Relaxed structures from a DFT study of Mn on Mo's site in Mo (Im-3m)

They can include metastable forms and reference structures, such as a clean host or a free molecule. Learned potentials proposed many of the starting structures, and made any amorphous part.

A periodic cell (MnMo127, net moment 2.2 μB), relaxed in PBEsol:
128
Lattice="0 12.5188 0 12.5188 0 0 0 0 -12.5188" pbc="T T T"
Mo 0 0 -12.486
Mo 3.126 0 -12.515
Mo 6.259 0 -12.518
Mo 9.393 0 -12.515
Mo 0 3.126 -12.515
Mo 0 6.259 -12.518
Mo 0 9.393 -12.515
Mo 4.692 1.563 -10.952
Mo 7.827 1.563 -10.952
Mo 1.563 4.692 -10.952
Mo 4.693 4.693 -10.954
Mo 7.826 4.693 -10.954
Mo 10.956 4.692 -10.952
Mo 1.563 7.827 -10.952
Mo 4.693 7.826 -10.954
Mo 7.826 7.826 -10.954
Mo 10.956 7.827 -10.952
Mo 4.692 10.956 -10.952
Mo 7.827 10.956 -10.952
Mo 1.561 1.561 -10.95
Mo 10.958 1.561 -10.95
Mo 1.561 10.958 -10.95
Mo 10.958 10.958 -10.95
Mn 0 0 -9.389
Mo 3.096 0 -9.389
Mo 6.259 0 -9.389
Mo 9.422 0 -9.389
Mo 0 3.096 -9.389
Mo 3.126 3.126 -9.389
Mo 6.259 3.128 -9.389
Mo 9.393 3.126 -9.389
Mo 0 6.259 -9.389
Mo 3.128 6.259 -9.389
Mo 6.259 6.259 -9.389
Mo 9.39 6.259 -9.389
Mo 0 9.422 -9.389
Mo 3.126 9.393 -9.389
Mo 6.259 9.39 -9.389
Mo 9.393 9.393 -9.389
Mo 1.561 1.561 -7.829
Mo 4.692 1.563 -7.826
Mo 7.827 1.563 -7.826
Mo 10.958 1.561 -7.829
Mo 1.563 4.692 -7.826
Mo 4.693 4.693 -7.825
Mo 7.826 4.693 -7.825
Mo 10.956 4.692 -7.826
Mo 1.563 7.827 -7.826
Mo 4.693 7.826 -7.825
Mo 7.826 7.826 -7.825
Mo 10.956 7.827 -7.826
Mo 1.561 10.958 -7.829
Mo 4.692 10.956 -7.826
Mo 7.827 10.956 -7.826
Mo 10.958 10.958 -7.829
Mo 0 0 -6.293
Mo 3.126 0 -6.263
Mo 6.259 0 -6.261
Mo 9.393 0 -6.263
Mo 0 3.126 -6.263
Mo 3.13 3.13 -6.259
Mo 6.259 3.129 -6.26
Mo 9.389 3.13 -6.259
Mo 0 6.259 -6.261
Mo 3.129 6.259 -6.26
Mo 6.259 6.259 -6.258
Mo 9.39 6.259 -6.26
Mo 0 9.393 -6.263
Mo 3.13 9.389 -6.259
Mo 6.259 9.39 -6.26
Mo 9.389 9.389 -6.259
Mo 1.563 1.563 -4.697
Mo 4.693 1.564 -4.696
Mo 7.826 1.564 -4.696
Mo 10.956 1.563 -4.697
Mo 1.564 4.693 -4.696
Mo 4.694 4.694 -4.695
Mo 7.825 4.694 -4.695
Mo 10.954 4.693 -4.696
Mo 1.564 7.826 -4.696
Mo 4.694 7.825 -4.695
Mo 7.825 7.825 -4.695
Mo 10.954 7.826 -4.696
Mo 1.563 10.956 -4.697
Mo 4.693 10.954 -4.696
Mo 7.826 10.954 -4.696
Mo 10.956 10.956 -4.697
Mo 0 0 -3.13
Mo 3.128 0 -3.13
Mo 6.259 0 -3.13
Mo 9.39 0 -3.13
Mo 0 3.128 -3.13
Mo 3.129 3.129 -3.13
Mo 6.259 3.131 -3.13
Mo 9.39 3.129 -3.13
Mo 0 6.259 -3.13
Mo 3.131 6.259 -3.13
Mo 6.259 6.259 -3.13
Mo 9.388 6.259 -3.13
Mo 0 9.39 -3.13
Mo 3.129 9.39 -3.13
Mo 6.259 9.388 -3.13
Mo 9.39 9.39 -3.13
Mo 1.563 1.563 -1.563
Mo 4.693 1.564 -1.563
Mo 7.826 1.564 -1.563
Mo 10.956 1.563 -1.563
Mo 1.564 4.693 -1.563
Mo 4.694 4.694 -1.564
Mo 7.825 4.694 -1.564
Mo 10.954 4.693 -1.563
Mo 1.564 7.826 -1.563
Mo 4.694 7.825 -1.564
Mo 7.825 7.825 -1.564
Mo 10.954 7.826 -1.563
Mo 1.563 10.956 -1.563
Mo 4.693 10.954 -1.563
Mo 7.826 10.954 -1.563
Mo 10.956 10.956 -1.563
Mo 3.13 3.13 0
Mo 6.259 3.129 0.001
Mo 9.389 3.13 0
Mo 3.129 6.259 0.001
Mo 6.259 6.259 -0.001
Mo 9.39 6.259 0.001
Mo 3.13 9.389 0
Mo 6.259 9.39 0.001
Mo 9.389 9.389 0
